Relaxed point defects in SrGaTaO5 (C2/c)

Each is one defect in a periodic cell, named by the atoms that it adds and removes. Nearby atoms may have rearranged, and its site needn't be the most stable one. Unless it was free, the lattice is the bulk crystal's, which may come from another functional.

One interstitial Ga atom (Ga11O50Sr10Ta10, charge +3), loosely relaxed in r2SCAN:
81
Lattice="6.5251 4.6195 -6.8097 7.2991 4.6195 6.8667 10.3682 -4.6195 0.0428" pbc="T T T"
Ta 16.86 0.012 -6.744
O 16.169 0.598 -5.06
Ga 12.649 1.715 -5.062
Sr 9.194 3.008 -5.095
O 4.598 2.781 -4.09
O 11.491 2.74 -4.048
O 13.565 0.584 -3.913
O 10.03 5.216 -3.946
Ta 15.367 0.017 -3.355
Ta 11.881 4.572 -3.376
Ta 8.453 0.059 -3.321
O 6.843 4.003 -2.935
O 10.244 -0.572 -2.769
O 15.803 1.857 -2.703
O 13.624 3.995 -2.701
O 8.818 1.87 -2.638
O 12.216 6.373 -2.531
Sr 18.343 1.511 -2.199
Ga 11.131 -1.748 -1.666
Sr 11.187 1.541 -1.684
Sr 4.247 1.573 -1.697
Ga 14.645 2.842 -1.662
Ga 7.594 2.889 -1.686
O 10.957 3.995 -1.687
O 18.119 3.96 -1.674
O 14.716 -0.556 -1.627
O 7.671 -0.543 -1.632
Sr 14.543 6.129 -1.59
Ga 21.478 2.899 -1.536
O 10.003 -2.766 -0.638
O 12.097 -0.578 -0.58
O 5.065 -0.548 -0.556
O 13.526 1.833 -0.596
O 6.52 1.864 -0.629
O 16.934 6.392 -0.627
O 9.959 6.457 -0.597
O 15.53 4.001 -0.539
O 8.381 4.196 -0.538
O 22.344 4.069 -0.42
Ta 6.885 0.028 0.048
Ta 13.839 -0.019 0.026
Ta 10.519 4.64 0.019
Ta 17.311 4.581 0.01
O 1.838 0.491 0.488
O 15.862 0.494 0.614
O 14.218 -1.873 0.676
O 7.228 -1.838 0.738
O 8.675 0.555 0.667
O 10.662 2.817 0.732
O 19.092 5.122 0.683
O 12.189 5.201 0.68
O 14.193 7.378 0.706
Ga 17.989 0.615 0.818
O 17.642 2.54 0.78
Ga 2.698 1.686 1.583
O 9.397 5.175 1.639
Sr 9.577 -1.539 1.728
O 6.08 0.583 1.781
O 13.283 0.603 1.794
Ga 9.55 1.738 1.753
O 16.526 5.04 1.771
Ga 13.101 6.407 1.813
Ga 16.207 1.85 1.863
Sr 12.95 3.07 1.915
Sr 19.989 3.09 1.86
Sr 5.82 2.998 2.112
O 11.96 -1.779 2.575
O 17.41 0.546 2.668
O 10.58 0.606 2.794
O 8.405 2.754 2.775
O 13.947 5.232 2.931
O 15.208 2.775 2.961
Ta 12.33 0.005 3.423
Ta 8.875 4.542 3.54
O 14.152 -0.623 4.022
O 10.651 4.006 4.004
O 12.653 1.823 4.187
O 19.537 1.796 4.169
O 7.936 4.035 5.084
Ga 11.542 2.867 5.208
Sr 14.897 1.582 5.324

One interstitial Ga atom (Ga11O50Sr10Ta10, charge +1), loosely relaxed in r2SCAN:
81
Lattice="6.5251 4.6195 -6.8097 7.2991 4.6195 6.8667 10.3682 -4.6195 0.0428" pbc="T T T"
Ta 6.5 4.6 -6.759
Sr 9.274 3.003 -5.151
O 16.107 0.579 -5.055
Ga 12.678 1.692 -5.095
O 4.605 2.741 -4.059
O 11.559 2.766 -4.074
O 13.55 0.539 -3.939
O 10.153 5.221 -3.947
Ta 11.976 4.585 -3.404
Ta 15.336 -0.017 -3.339
O 10.296 -0.616 -2.886
O 6.82 4.041 -2.905
O 13.804 4.026 -2.898
O 8.883 1.825 -2.818
O 15.753 1.813 -2.653
O 12.276 6.386 -2.509
Ga 7.687 2.815 -1.867
Sr 18.152 1.545 -1.814
Ga 11.118 -1.762 -1.701
Sr 11.109 1.528 -1.693
Sr 4.237 1.552 -1.66
Ga 14.59 2.863 -1.68
Sr 14.637 6.133 -1.657
O 7.779 -0.58 -1.633
O 14.647 -0.577 -1.607
O 11.355 3.987 -1.625
O 18.091 3.98 -1.621
Ga 11.12 7.492 -1.568
O 8.811 3.977 -0.884
O 6.594 1.786 -0.82
O 13.421 1.838 -0.685
O 10.032 -2.806 -0.644
O 5.121 -0.569 -0.563
O 11.969 -0.555 -0.605
O 15.47 4.026 -0.553
O 10.028 6.426 -0.557
O 16.951 6.425 -0.622
O 22.361 4.073 -0.459
Ta 6.927 0.038 0.032
Ta 13.75 -0.004 0.033
Ta 10.578 4.585 0.01
Ta 17.276 4.555 0.067
O 1.809 0.478 0.605
O 14.078 -1.877 0.7
O 7.258 -1.846 0.715
O 8.734 0.557 0.654
Ga 7.706 4.14 0.72
O 19.074 5.113 0.701
O 12.23 5.16 0.741
O 17.618 2.687 0.754
O 10.728 2.764 0.785
O 14.19 7.362 0.768
O 15.378 0.615 0.878
O 9.368 5.032 1.611
O 12.87 0.532 1.73
O 6.152 0.68 1.736
Ga 2.631 1.677 1.709
O 16.461 5.127 1.735
Sr 9.538 -1.562 1.791
Ga 9.586 1.707 1.81
Ga 16.491 1.716 1.846
Sr 13.114 2.994 1.78
Sr 19.932 3 1.821
Ga 13.118 6.354 1.859
Sr 5.54 3.119 2.266
O 11.888 -1.877 2.77
O 8.409 2.768 2.768
O 15.345 2.739 2.853
O 10.415 0.555 2.999
O 13.932 5.146 2.97
O 17.339 0.609 3.081
Ta 12.246 -0.009 3.469
Ta 15.763 4.57 3.485
Ta 8.816 4.586 3.557
O 14.118 -0.644 4.027
O 10.631 4.035 4.044
O 12.673 1.823 4.156
O 19.603 1.82 4.17
Sr 14.986 1.564 5.217
Ga 11.547 2.873 5.181
O 8.065 3.982 5.192

One interstitial Ga atom (Ga11O50Sr10Ta10, charge +2, atomic moments summing to 0.7 μB), loosely relaxed in r2SCAN:
81
Lattice="6.5251 4.6195 -6.8097 7.2991 4.6195 6.8667 10.3682 -4.6195 0.0428" pbc="T T T"
Ta 16.845 -0.021 -6.722
O 16.128 0.569 -5.057
Ga 12.675 1.702 -5.09
Sr 9.245 3.013 -5.127
O 4.605 2.734 -4.071
O 11.543 2.762 -4.079
O 13.556 0.542 -3.951
O 10.147 5.238 -3.986
Ta 11.954 4.586 -3.422
Ta 15.337 -0.024 -3.339
O 10.292 -0.604 -2.871
O 6.813 4.033 -2.868
O 8.858 1.831 -2.76
O 13.745 4.018 -2.832
O 15.742 1.812 -2.659
O 12.263 6.378 -2.512
Sr 18.117 1.548 -1.762
Ga 7.677 2.835 -1.786
Ga 11.094 -1.729 -1.664
Sr 11.139 1.535 -1.726
Ga 14.597 2.856 -1.665
O 11.192 3.992 -1.676
O 7.751 -0.58 -1.639
O 14.606 -0.588 -1.637
Sr 4.276 1.558 -1.644
O 18.095 3.999 -1.626
Sr 14.589 6.114 -1.604
Ga 11.114 7.488 -1.572
O 10.008 -2.814 -0.663
O 6.58 1.817 -0.737
O 13.436 1.844 -0.651
O 8.669 4.006 -0.681
O 5.13 -0.569 -0.562
O 11.957 -0.535 -0.576
O 10.018 6.425 -0.564
O 16.924 6.434 -0.615
O 15.481 4.021 -0.547
O 22.342 4.066 -0.447
Ta 6.94 0.036 0.04
Ta 13.753 -0.002 0.024
Ta 10.606 4.607 0.005
Ta 17.279 4.572 0.069
O 1.799 0.47 0.553
O 8.754 0.533 0.634
O 14.048 -1.89 0.666
O 7.263 -1.841 0.728
O 17.629 2.701 0.728
O 19.081 5.139 0.678
O 12.271 5.164 0.685
O 14.187 7.361 0.741
O 15.507 0.533 0.753
O 10.764 2.774 0.751
Ga 7.841 4.107 1.044
O 6.163 0.667 1.747
Ga 2.596 1.668 1.678
Ga 9.637 1.69 1.748
O 9.473 5.077 1.658
Sr 9.537 -1.572 1.805
O 12.989 0.533 1.758
Ga 16.449 1.748 1.768
Sr 13.098 3.001 1.818
Sr 19.936 3.028 1.801
O 16.472 5.132 1.751
Ga 13.123 6.358 1.848
Sr 5.467 3.071 2.233
O 8.408 2.84 2.564
O 11.887 -1.875 2.764
O 17.437 0.506 2.777
O 15.361 2.721 2.86
O 10.449 0.568 2.956
O 13.933 5.147 2.959
Ta 12.263 -0.025 3.47
Ta 15.762 4.587 3.496
Ta 8.903 4.615 3.607
O 14.13 -0.645 4.024
O 10.644 3.994 4.06
O 12.672 1.815 4.162
O 19.569 1.818 4.204
O 8.001 3.975 5.118
Ga 11.57 2.841 5.222
Sr 14.933 1.565 5.264

One interstitial Ta atom (Ga10O50Sr10Ta11, charge +5), loosely relaxed in r2SCAN:
81
Lattice="6.5251 4.6195 -6.8097 7.2991 4.6195 6.8667 10.3682 -4.6195 0.0428" pbc="T T T"
Ta 16.883 0.011 -6.738
O 16.211 0.623 -5.049
Ga 12.649 1.764 -4.975
Sr 9.134 3.008 -4.995
O 11.45 2.715 -3.963
O 4.666 2.796 -4.041
O 10.023 5.237 -3.952
O 13.628 0.601 -3.911
Ta 15.425 0.053 -3.36
Ta 11.856 4.557 -3.342
O 6.894 4.018 -2.932
O 10.289 -0.537 -2.786
O 15.859 1.879 -2.686
O 8.763 1.789 -2.633
O 13.559 3.99 -2.602
O 12.256 6.408 -2.64
Sr 18.421 1.543 -2.298
Ga 11.073 -1.77 -1.701
Sr 4.28 1.586 -1.728
Sr 11.078 1.568 -1.652
Ga 14.671 2.844 -1.658
Ga 7.601 2.87 -1.694
O 10.836 4.053 -1.673
O 18.326 4.057 -1.712
O 7.727 -0.602 -1.618
O 14.755 -0.517 -1.597
Ga 21.6 2.971 -1.64
Sr 14.562 6.137 -1.612
O 9.959 -2.787 -0.656
O 15.656 4.044 -0.662
O 10.007 6.533 -0.734
O 16.962 6.468 -0.677
O 5.148 -0.537 -0.637
O 13.542 1.815 -0.606
O 6.551 1.88 -0.563
O 12.017 -0.593 -0.542
O 8.17 4.339 -0.458
O 22.313 4.043 -0.336
Ta 13.752 -0.065 -0.061
Ta 6.932 0 0.028
Ta 10.441 4.742 0.014
Ta 17.339 4.703 0.02
O 1.832 0.512 0.489
O 17.822 2.678 0.544
O 14.248 -1.866 0.636
O 19.184 5.247 0.617
O 8.71 0.59 0.655
O 10.617 2.926 0.734
O 12.082 5.295 0.707
O 14.203 7.378 0.694
O 15.838 0.439 0.752
O 7.275 -1.791 0.856
Ta 17.712 0.902 0.916
Ga 2.745 1.692 1.549
O 9.216 5.318 1.642
Sr 9.647 -1.521 1.679
Ga 9.558 1.793 1.721
Sr 13.032 3.135 1.739
Sr 20.208 3.206 1.669
O 16.611 5.061 1.743
O 6.061 0.423 1.773
O 13.485 0.674 1.81
Ga 13.133 6.417 1.826
Sr 6.046 2.728 1.856
O 12.091 -1.676 2.541
Ga 15.28 0.9 2.607
O 10.613 0.655 2.744
O 17.277 0.493 2.789
O 8.437 2.79 2.763
O 14.014 5.156 2.815
O 15.313 2.678 2.94
Ta 12.282 0.093 3.407
Ta 15.772 4.515 3.507
Ta 8.881 4.567 3.589
O 14.488 -0.345 3.879
O 10.651 4.053 3.984
O 12.699 1.908 4.082
O 19.536 1.797 4.192
Ga 11.578 2.913 5.144
O 7.923 4.026 5.092
Sr 14.737 1.572 5.644

One interstitial Ta atom (Ga10O50Sr10Ta11, charge +4, atomic moments summing to 0.7 μB), loosely relaxed in r2SCAN:
81
Lattice="6.5251 4.6195 -6.8097 7.2991 4.6195 6.8667 10.3682 -4.6195 0.0428" pbc="T T T"
Ta 16.883 0.007 -6.755
O 16.204 0.615 -5.058
Ga 12.654 1.765 -4.976
Sr 9.124 3.013 -4.969
O 11.459 2.722 -3.97
O 4.673 2.795 -4.048
O 13.624 0.591 -3.917
O 10.018 5.231 -3.943
Ta 15.433 0.049 -3.36
Ta 11.858 4.571 -3.347
O 6.896 4.024 -2.917
O 10.279 -0.54 -2.779
O 15.84 1.892 -2.718
O 12.26 6.425 -2.663
O 8.763 1.783 -2.631
O 13.578 4.006 -2.623
Sr 18.381 1.539 -2.237
Ga 11.083 -1.762 -1.694
Sr 4.276 1.586 -1.73
Sr 11.091 1.56 -1.657
Ga 7.639 2.893 -1.665
Ga 14.677 2.856 -1.661
Ga 21.59 2.971 -1.653
O 10.874 4.037 -1.685
O 18.288 4.062 -1.703
O 7.725 -0.615 -1.616
O 14.754 -0.524 -1.605
Sr 14.57 6.154 -1.632
O 9.963 -2.78 -0.652
O 10.017 6.521 -0.749
O 16.951 6.476 -0.665
O 5.15 -0.541 -0.641
O 13.548 1.82 -0.618
O 6.547 1.871 -0.589
O 15.64 4.054 -0.639
O 12.045 -0.592 -0.546
O 8.301 4.247 -0.432
O 22.315 4.042 -0.348
Ta 13.796 -0.055 -0.039
Ta 6.927 0.008 0.024
Ta 10.414 4.711 0.01
Ta 17.338 4.703 0.043
O 1.825 0.512 0.501
O 14.238 -1.88 0.64
O 8.706 0.6 0.645
O 17.861 2.763 0.616
O 19.191 5.269 0.603
O 10.681 2.879 0.717
O 12.079 5.28 0.701
O 14.199 7.377 0.693
O 15.779 0.43 0.79
O 7.28 -1.789 0.855
Ta 17.735 0.959 0.893
Ga 2.737 1.693 1.567
O 9.291 5.286 1.64
Sr 9.643 -1.522 1.675
Ga 9.575 1.798 1.708
Sr 13.05 3.129 1.72
Sr 20.208 3.195 1.652
O 6.058 0.435 1.761
O 13.43 0.675 1.818
Sr 6.082 2.769 1.81
O 16.601 5.086 1.759
Ga 13.12 6.399 1.808
O 12.069 -1.698 2.569
Ga 15.28 0.873 2.608
O 17.248 0.465 2.778
O 10.585 0.639 2.754
O 8.456 2.777 2.767
O 14.008 5.156 2.818
O 15.296 2.668 2.944
Ta 12.269 0.09 3.415
Ta 15.763 4.503 3.51
Ta 8.851 4.588 3.543
O 14.43 -0.341 3.907
O 10.622 4.067 4
O 12.669 1.912 4.087
O 19.532 1.811 4.179
Ga 11.554 2.921 5.146
O 7.926 4.038 5.085
Sr 14.726 1.564 5.635

O in place of one Sr atom (Ga10O51Sr9Ta10, charge +2), loosely relaxed in r2SCAN:
80
Lattice="6.5251 4.6195 -6.8097 7.2991 4.6195 6.8667 10.3682 -4.6195 0.0428" pbc="T T T"
O 16.133 0.622 -5.058
Ga 12.695 1.673 -5.067
Sr 9.203 3.038 -5.116
O 4.619 2.783 -4.078
O 11.573 2.758 -4.08
O 10.192 5.149 -4.11
O 13.545 0.541 -3.902
Ta 8.471 0.02 -3.382
Ta 15.399 0.072 -3.392
Ta 11.922 4.595 -3.387
O 10.299 -0.549 -2.865
O 6.787 4.011 -2.785
O 8.853 1.86 -2.703
O 13.671 4.052 -2.684
O 12.257 6.47 -2.715
O 15.742 1.77 -2.513
Sr 4.283 1.591 -1.804
Sr 11.227 1.579 -1.771
Ga 11.111 -1.711 -1.682
Ga 7.708 2.868 -1.672
O 11.108 4.074 -1.695
O 17.987 4.08 -1.696
O 14.607 -0.585 -1.648
O 7.791 -0.523 -1.604
Sr 18.023 1.549 -1.624
Ga 14.615 2.882 -1.628
Ga 11.203 7.494 -1.63
Sr 14.484 6.172 -1.5
O 10.002 -2.852 -0.815
O 5.033 -0.564 -0.65
O 12.024 -0.536 -0.61
O 6.702 1.784 -0.56
O 13.467 1.842 -0.615
O 8.594 4.048 -0.55
O 10.005 6.499 -0.646
O 16.89 6.457 -0.615
O 15.444 4.053 -0.467
O 22.379 4.065 -0.471
Ta 6.753 -0.161 -0.018
Ta 13.815 -0.026 0.006
Ta 10.377 4.685 0.036
Ta 10.344 -4.549 0.074
Ta 17.271 4.597 0.066
O 7.154 -1.941 0.575
O 1.807 0.536 0.559
O 12.191 5.197 0.628
O 14.175 -1.877 0.692
O 17.624 2.739 0.728
O 10.796 2.756 0.659
O 19.061 5.124 0.697
O 15.545 0.55 0.759
O 14.179 7.409 0.758
O 8.926 0.353 0.866
O 6.312 0.521 1.748
O 12.929 0.507 1.735
Ga 2.675 1.702 1.659
Ga 9.615 1.988 1.735
Sr 6.111 3.026 1.748
Sr 13.122 3.035 1.715
O 9.599 5.134 1.747
O 9.619 -0.513 1.753
Ga 16.504 1.738 1.795
Sr 19.952 3.04 1.841
O 16.489 5.186 1.764
Ga 13.069 6.372 1.791
O 10.329 0.368 2.614
O 8.429 2.736 2.813
O 15.386 2.764 2.849
O 12.071 -1.953 2.917
O 17.405 0.553 2.887
O 13.939 5.178 2.926
Ta 12.463 -0.164 3.491
Ta 8.797 4.653 3.526
O 12.497 1.786 4.027
O 10.63 4.057 3.999
O 14.209 -0.525 4.069
O 19.579 1.854 4.185
Ga 11.434 2.833 5.099
Sr 15.012 1.592 5.204
O 8.071 4.002 5.171

O in place of one Sr atom (Ga10O51Sr9Ta10, charge -2), loosely relaxed in r2SCAN:
80
Lattice="6.5251 4.6195 -6.8097 7.2991 4.6195 6.8667 10.3682 -4.6195 0.0428" pbc="T T T"
Sr 9.231 3.064 -5.134
O 16.133 0.56 -5.047
Ga 12.656 1.668 -5.039
O 4.642 2.764 -4.058
O 10.153 5.156 -4.051
O 11.55 2.742 -4.015
O 13.567 0.553 -3.901
Ta 8.432 0.022 -3.399
Ta 11.913 4.601 -3.354
Ta 15.398 0.06 -3.348
O 10.245 -0.53 -2.8
O 6.825 4.057 -2.792
O 8.79 1.871 -2.712
O 12.241 6.474 -2.687
O 13.654 4.068 -2.647
O 15.735 1.769 -2.477
Ga 11.11 -1.714 -1.674
O 7.633 -0.538 -1.729
Sr 4.245 1.562 -1.714
O 11.074 4.056 -1.667
O 14.609 -0.607 -1.636
Sr 11.07 1.574 -1.585
Sr 18.057 1.564 -1.635
Ga 7.651 2.867 -1.641
Ga 14.59 2.886 -1.611
Ga 21.481 2.915 -1.628
O 18.059 4.047 -1.595
Sr 14.607 6.174 -1.625
O 10.002 -2.878 -0.83
O 5.066 -0.486 -0.567
O 12.039 -0.547 -0.615
O 6.512 1.838 -0.632
O 13.438 1.851 -0.595
O 9.996 6.483 -0.63
O 16.97 6.452 -0.593
O 8.558 4.037 -0.518
O 22.375 4.028 -0.461
O 15.449 4.053 -0.468
Ta 6.95 -0.103 0.05
Ta 13.813 -0.023 0.032
Ta 10.328 -4.562 0.067
Ta 10.365 4.64 0.066
Ta 17.283 4.584 0.096
O 8.888 0.941 0.332
O 6.931 -2.047 0.442
O 1.797 0.564 0.583
O 12.179 5.201 0.624
O 14.16 -1.866 0.741
O 8.787 -0.504 0.739
O 15.608 0.523 0.685
O 14.213 7.384 0.727
O 17.627 2.709 0.756
O 10.792 2.815 0.785
O 19.024 5.036 0.828
O 12.999 0.539 1.749
Sr 6.14 3.008 1.712
Ga 13.016 -2.892 1.762
O 6.29 0.522 1.781
Ga 16.505 1.687 1.792
Ga 9.688 1.775 1.842
Sr 13.082 3.04 1.769
O 9.592 5.182 1.766
O 16.468 5.224 1.766
Ga 13.066 6.378 1.752
Sr 19.988 3.021 1.851
O 8.445 2.757 2.769
O 15.395 2.77 2.788
O 12.022 -1.893 2.916
O 17.383 0.517 2.914
O 13.919 5.167 2.862
O 10.486 0.679 3.02
Ta 12.239 -0.031 3.45
Ta 8.819 4.598 3.505
O 10.636 4.028 4.047
O 14.109 -0.504 4.081
O 19.556 1.849 4.175
O 12.698 1.861 4.157
Sr 14.99 1.57 5.163
Ga 11.576 2.886 5.189
O 8.089 4.001 5.179

O in place of one Sr atom (Ga10O51Sr9Ta10, charge -4), loosely relaxed in r2SCAN:
80
Lattice="6.5251 4.6195 -6.8097 7.2991 4.6195 6.8667 10.3682 -4.6195 0.0428" pbc="T T T"
Sr 9.271 3.02 -5.166
Ga 12.752 1.724 -5.084
O 16.287 0.462 -4.999
O 4.661 2.732 -4.075
O 13.664 0.559 -3.986
O 11.565 2.726 -4.041
O 9.987 5.135 -3.899
Ta 11.857 4.603 -3.375
Ta 15.48 -0.015 -3.308
O 8.734 1.893 -2.875
O 10.256 -0.561 -2.841
O 12.245 6.465 -2.668
O 6.785 3.944 -2.614
O 13.579 4.05 -2.635
O 15.749 1.731 -2.466
Sr 14.667 6.143 -1.751
Ga 11.136 -1.729 -1.695
O 14.52 -0.629 -1.664
O 7.721 -0.544 -1.679
Sr 4.253 1.515 -1.652
Sr 18.116 1.534 -1.681
O 11.012 4.029 -1.662
Sr 11.008 1.57 -1.593
Ga 14.577 2.867 -1.649
Ga 21.488 2.915 -1.608
O 18.103 4.028 -1.612
Ga 7.801 2.723 -1.422
O 10.036 -2.872 -0.784
O 11.993 -0.53 -0.593
O 13.43 1.854 -0.599
O 15.505 4.057 -0.586
O 16.983 6.439 -0.622
O 10.024 6.507 -0.591
O 5.108 -0.489 -0.537
O 6.403 1.86 -0.533
O 22.398 4.051 -0.455
O 8.531 4.169 -0.472
O 8.809 1.387 -0.264
Ta 10.373 -4.596 0.05
Ta 13.8 -0.02 0.025
Ta 10.371 4.593 0.085
Ta 17.305 4.586 0.078
Ta 7.156 0.026 0.17
O 7.072 -1.976 0.427
O 1.862 0.527 0.538
O 15.617 0.517 0.643
O 12.204 5.156 0.627
O 14.234 7.331 0.696
O 14.118 -1.864 0.753
O 17.639 2.716 0.75
O 10.727 2.811 0.8
O 19.044 5.094 0.805
O 8.409 -0.069 1.589
Ga 9.46 1.514 1.576
O 5.954 0.562 1.735
O 16.439 5.161 1.727
Ga 13.085 6.337 1.742
Ga 13.001 -2.921 1.779
O 13.083 0.539 1.759
Ga 16.503 1.684 1.77
Sr 6.068 3.029 1.76
O 9.642 5.23 1.796
Sr 12.947 3.001 1.863
Sr 19.995 3.048 1.871
O 8.463 2.754 2.682
O 15.373 2.746 2.769
O 11.983 -1.864 2.863
O 17.399 0.523 2.894
O 10.62 0.815 2.901
O 13.877 5.102 2.88
Ta 12.23 -0.011 3.438
Ta 8.859 4.536 3.446
Ta 15.705 4.632 3.477
O 14.153 -0.524 4.053
O 10.655 3.997 4.054
O 12.747 1.841 4.206
O 19.569 1.822 4.181
Sr 15.016 1.579 5.165
Ga 11.646 2.907 5.234
O 8.094 3.976 5.151

O in place of one Sr atom (Ga10O51Sr9Ta10, charge +1, atomic moments summing to 0.9 μB), loosely relaxed in r2SCAN:
80
Lattice="6.5251 4.6195 -6.8097 7.2991 4.6195 6.8667 10.3682 -4.6195 0.0428" pbc="T T T"
Ga 12.7 1.668 -5.07
Sr 9.201 3.046 -5.1
O 16.136 0.622 -5.049
O 4.617 2.778 -4.079
O 11.575 2.754 -4.086
O 10.194 5.147 -4.089
O 13.535 0.542 -3.899
Ta 8.467 0.019 -3.385
Ta 15.394 0.071 -3.378
Ta 11.932 4.589 -3.377
O 10.283 -0.554 -2.853
O 6.802 4.023 -2.795
O 8.849 1.851 -2.693
O 13.686 4.063 -2.695
O 12.266 6.47 -2.71
O 15.735 1.781 -2.528
Sr 4.27 1.597 -1.812
Sr 11.245 1.574 -1.788
Ga 11.114 -1.699 -1.669
Ga 7.704 2.879 -1.674
O 11.101 4.065 -1.698
O 18.003 4.075 -1.701
O 14.612 -0.594 -1.643
O 7.759 -0.537 -1.608
Sr 18.007 1.54 -1.617
Ga 14.61 2.891 -1.634
Ga 11.223 7.491 -1.617
Sr 14.466 6.174 -1.469
O 10.008 -2.832 -0.784
O 10.002 6.497 -0.658
O 4.998 -0.58 -0.646
O 12.019 -0.526 -0.605
O 6.691 1.776 -0.578
O 13.469 1.845 -0.616
O 16.878 6.45 -0.62
O 8.581 4.039 -0.526
O 15.452 4.043 -0.465
O 22.385 4.066 -0.462
Ta 6.707 -0.164 -0.025
Ta 13.815 -0.029 -0.004
Ta 10.378 4.685 0.026
Ta 10.357 -4.537 0.092
Ta 17.276 4.593 0.065
O 7.164 -1.93 0.584
O 1.823 0.54 0.557
O 12.2 5.2 0.608
O 14.184 -1.875 0.705
O 15.561 0.551 0.733
O 10.809 2.745 0.663
O 17.634 2.743 0.741
O 19.07 5.128 0.682
O 14.183 7.411 0.775
O 8.946 0.359 0.855
O 9.611 -0.475 1.74
O 6.301 0.519 1.731
O 12.93 0.509 1.749
Ga 2.697 1.69 1.668
Ga 9.607 2.037 1.736
Sr 6.107 3.025 1.732
Sr 13.129 3.029 1.702
O 9.599 5.133 1.743
Ga 16.498 1.728 1.787
Sr 19.964 3.039 1.835
O 16.494 5.188 1.766
Ga 13.063 6.366 1.791
O 10.289 0.362 2.613
O 8.404 2.728 2.811
O 15.383 2.765 2.839
O 12.076 -1.949 2.907
O 17.386 0.556 2.905
O 13.931 5.168 2.924
Ta 12.506 -0.172 3.486
Ta 8.782 4.66 3.528
O 12.516 1.78 4.049
O 10.62 4.041 3.983
O 14.244 -0.539 4.059
O 19.571 1.856 4.183
Ga 11.413 2.82 5.084
Sr 15.034 1.591 5.202
O 8.072 4.012 5.173

O in place of one Sr atom (Ga10O51Sr9Ta10, charge -1, atomic moments summing to 0.8 μB), loosely relaxed in r2SCAN:
80
Lattice="6.5251 4.6195 -6.8097 7.2991 4.6195 6.8667 10.3682 -4.6195 0.0428" pbc="T T T"
O 16.107 0.586 -5.055
Sr 9.203 3.066 -5.12
Ga 12.643 1.656 -5.03
O 4.629 2.778 -4.065
O 10.172 5.171 -4.075
O 11.539 2.748 -4.028
O 13.552 0.562 -3.88
Ta 8.457 0.033 -3.394
Ta 11.916 4.606 -3.358
Ta 15.399 0.072 -3.349
O 10.267 -0.531 -2.822
O 6.826 4.049 -2.805
O 8.818 1.861 -2.675
O 13.657 4.058 -2.664
O 12.26 6.474 -2.71
O 15.748 1.778 -2.494
Sr 4.222 1.592 -1.784
Ga 11.115 -1.71 -1.677
Sr 11.169 1.584 -1.682
O 11.083 4.065 -1.676
O 14.616 -0.593 -1.635
O 7.727 -0.546 -1.645
Sr 18.06 1.555 -1.635
Ga 7.652 2.868 -1.649
Ga 14.606 2.891 -1.623
Ga 21.502 2.905 -1.638
O 18.087 4.036 -1.58
Sr 14.588 6.177 -1.604
O 10.001 -2.844 -0.795
O 6.513 1.798 -0.664
O 4.989 -0.503 -0.635
O 12.035 -0.535 -0.623
O 13.46 1.852 -0.605
O 16.953 6.45 -0.592
O 10.012 6.477 -0.642
O 8.559 4.024 -0.517
O 22.385 4.04 -0.489
O 15.442 4.056 -0.464
Ta 6.757 -0.155 -0.03
Ta 13.812 -0.024 0.029
Ta 10.329 -4.553 0.077
Ta 10.363 4.642 0.067
Ta 17.28 4.571 0.085
O 6.91 -2.033 0.45
O 1.793 0.557 0.589
O 8.861 0.866 0.57
O 12.174 5.196 0.648
O 14.158 -1.869 0.724
O 15.59 0.524 0.711
O 14.194 7.393 0.747
O 8.878 -0.468 0.808
O 17.618 2.709 0.764
O 10.812 2.801 0.768
O 19.01 5.046 0.831
Ga 13.014 -2.887 1.748
O 6.31 0.477 1.746
O 12.963 0.545 1.741
Sr 6.141 2.991 1.69
Sr 13.127 3.051 1.737
O 9.565 5.181 1.75
Ga 16.492 1.695 1.798
Sr 19.989 3.022 1.834
O 16.453 5.221 1.772
Ga 13.065 6.372 1.779
Ga 9.808 1.874 1.973
O 8.428 2.767 2.76
O 15.398 2.779 2.814
O 12.009 -1.892 2.901
O 17.35 0.519 2.932
O 13.919 5.178 2.922
O 10.484 0.693 3.12
Ta 12.268 -0.049 3.452
Ta 8.78 4.612 3.496
O 10.624 4.006 3.978
O 14.12 -0.527 4.059
O 12.725 1.862 4.157
O 19.55 1.851 4.162
Sr 15.011 1.548 5.137
Ga 11.497 2.83 5.102
O 8.1 4.015 5.185
